Relaxed structures: P63/m Si3N4(10-10) on I-42d CuInS2(110)

4 cells of Si3N4(10-10) on 2 of CuInS2(110), with [1-210] along [1-10]; the film is strained by +2.3% and −4.4% in the plane and +0.2% along its normal. The learned potential PET-MAD placed the film on the substrate, for up to three pairs of terminations. DFT then relaxed up to 6 Å on each side of the interface, with the rest of the substrate held and the rest of the film rigid, and the same atoms of each slab alone.

The strained slab of P63/m Si3N4(10-10) alone (96 N and 72 Si atoms), relaxed in r2SCAN+rVV10:
168
Lattice="4.4591 6.3681 0 -9.0945 6.3681 0 0 0 30.72" pbc="T T F"
N -1.499 2.351 6.513
N -3.773 3.943 6.513
N -6.046 5.535 6.513
N -8.32 7.127 6.513
N 1.35 6.42 6.644
N -0.923 8.012 6.644
N -3.197 9.604 6.644
N -5.471 11.196 6.644
Si 1.984 4.905 6.708
Si -0.29 6.497 6.708
Si -2.564 8.089 6.708
Si -4.837 9.681 6.708
N 1.051 3.573 6.76
N -1.223 5.165 6.76
N -3.496 6.758 6.759
N -5.77 8.349 6.76
Si -0.658 3.552 7.185
Si -2.932 5.144 7.185
Si -5.205 6.736 7.185
Si -7.479 8.328 7.185
Si 2.269 7.732 7.588
Si -0.005 9.324 7.588
Si -2.279 10.916 7.588
Si -4.552 12.508 7.588
N 3.258 6.725 8.584
N 0.984 8.317 8.584
N -1.29 9.909 8.584
N -3.563 11.5 8.584
N -0.649 3.565 8.946
N -2.922 5.157 8.946
N -5.196 6.75 8.946
N -7.47 8.341 8.946
Si 0.459 2.728 9.933
Si -1.815 4.32 9.933
Si -4.089 5.912 9.933
Si -6.362 7.504 9.933
Si 3.191 6.63 10.311
Si 0.918 8.223 10.311
Si -1.356 9.814 10.311
Si -3.63 11.406 10.311
N 1.55 6.705 10.78
N -0.724 8.297 10.78
N -2.997 9.889 10.78
N -5.271 11.481 10.78
N 1.278 3.896 10.924
N -0.996 5.488 10.924
N -3.269 7.08 10.924
N -5.543 8.672 10.924
N -0.345 1.582 10.97
N -2.618 3.174 10.97
N -4.892 4.766 10.97
N -7.166 6.358 10.97
Si 0.631 5.39 11.434
Si -1.643 6.982 11.434
Si -3.917 8.574 11.434
Si -6.19 10.166 11.434
Si -0.226 1.756 12.697
Si -2.5 3.348 12.697
Si -4.773 4.94 12.697
Si -7.047 6.532 12.697
N -0.871 3.256 13.205
N -3.144 4.848 13.205
N 0.75 5.565 13.152
N -5.418 6.44 13.205
N -1.524 7.157 13.152
N -7.692 8.032 13.205
N -3.797 8.749 13.152
N -6.071 10.341 13.152
N 3.31 6.811 13.363
N 1.036 8.403 13.363
N -1.237 9.995 13.363
N -3.511 11.587 13.363
Si 1.665 6.881 13.822
Si -0.609 8.473 13.822
Si -2.882 10.065 13.822
Si -5.156 11.657 13.822
Si -0.047 4.426 14.194
Si -2.321 6.019 14.194
Si -4.594 7.611 14.194
Si -6.868 9.203 14.194
N 1.081 3.619 15.181
N -1.193 5.211 15.181
N -3.466 6.803 15.181
N -5.74 8.395 15.181
N 1.551 6.713 15.54
N -0.723 8.305 15.54
N -2.996 9.897 15.54
N -5.27 11.489 15.54
Si 2.68 5.906 16.528
Si 0.406 7.498 16.528
Si -1.867 9.09 16.528
Si -4.141 10.682 16.528
Si 0.966 3.451 16.899
Si -1.307 5.043 16.899
Si -3.581 6.635 16.899
Si -5.855 8.227 16.899
N -0.679 3.522 17.358
N -2.953 5.114 17.358
N -5.226 6.706 17.358
N -7.5 8.298 17.358
N -0.954 0.708 17.515
N -3.228 2.3 17.515
N -5.501 3.892 17.515
N -7.775 5.484 17.515
N 1.883 4.767 17.569
N -0.391 6.359 17.569
N -2.665 7.951 17.569
N -4.938 9.543 17.569
Si -1.599 2.206 18.025
Si -3.873 3.798 18.025
Si -6.146 5.39 18.025
Si -8.42 6.982 18.025
Si 2.003 4.94 19.288
Si -0.27 6.532 19.288
Si -2.544 8.124 19.288
Si -4.817 9.716 19.288
N -1.482 2.379 19.751
N -3.755 3.971 19.751
N -6.029 5.563 19.751
N 1.354 6.433 19.804
N -8.303 7.155 19.751
N -0.919 8.025 19.804
N -3.193 9.617 19.804
N -5.467 11.209 19.804
N 1.082 3.624 19.941
N -1.192 5.216 19.941
N -3.465 6.808 19.941
N -5.739 8.4 19.941
Si -0.56 3.699 20.396
Si -2.833 5.291 20.396
Si -5.107 6.883 20.396
Si -7.38 8.475 20.396
Si 2.175 7.605 20.785
Si -0.098 9.197 20.785
Si -2.372 10.789 20.785
Si -4.646 12.381 20.785
N 3.289 6.777 21.778
N 1.016 8.369 21.778
N -1.258 9.961 21.778
N -3.532 11.553 21.778
N -0.638 3.588 22.124
N -2.912 5.18 22.124
N -5.186 6.772 22.124
N -7.459 8.364 22.124
Si 0.379 2.62 23.113
Si -1.895 4.212 23.113
Si -4.168 5.804 23.113
Si -6.442 7.397 23.113
Si 3.293 6.78 23.53
Si 1.019 8.372 23.53
Si -1.255 9.964 23.53
Si -3.528 11.556 23.53
N 1.3 3.935 24.034
N -0.974 5.527 24.034
N 1.596 6.777 23.985
N -3.248 7.119 24.034
N -0.678 8.369 23.985
N -5.521 8.711 24.034
N -2.952 9.961 23.985
N -5.225 11.553 23.985
Si 0.665 5.447 24.05
Si -1.609 7.04 24.05
Si -3.882 8.632 24.05
Si -6.156 10.223 24.05
N -0.32 1.63 24.207
N -2.594 3.222 24.207
N -4.868 4.814 24.207
N -7.141 6.406 24.207
